Relaxed surfaces of MgZr2In5 (Pbam)

Miller indices refer to the conventional cell with roughly a = 6.3 Å, b = 12.6 Å, c = 4.5 Å. A slab's termination, or an adsorbate's site, needn't be the most stable one. Unless it was free, the lattice is the bulk crystal's, which may come from another functional.

A (010) slab (20 In, 4 Mg and 8 Zr atoms), relaxed in r2SCAN:
32
Lattice="6.2665 0 0 0 8.8945 0 0 0 27.5339" pbc="T T F"
In 3.229 0 7.635
Mg 6.231 0 7.554
In 1.482 2.269 8.699
In 1.482 6.626 8.699
Zr 4.675 2.12 9.337
Zr 4.675 6.774 9.337
In 3.037 4.447 10.413
In 6.226 4.447 10.44
In 0.037 0 10.636
In 3.022 0 10.716
Zr 1.47 2.259 12.148
Zr 1.47 6.635 12.148
In 4.6 2.252 12.3
In 4.6 6.642 12.3
In 0.003 4.447 13.741
Mg 3.128 4.447 13.725
Mg 3.138 0 13.809
In 6.263 0 13.793
In 1.666 2.195 15.234
In 1.666 6.699 15.234
Zr 4.796 2.188 15.385
Zr 4.796 6.707 15.385
In 3.245 4.447 16.818
In 6.229 4.447 16.898
In 0.041 0 17.094
In 3.23 0 17.121
Zr 1.591 2.327 18.197
Zr 1.591 6.568 18.197
In 4.785 2.179 18.835
In 4.785 6.716 18.835
In 3.038 4.447 19.899
Mg 0.035 4.447 19.98
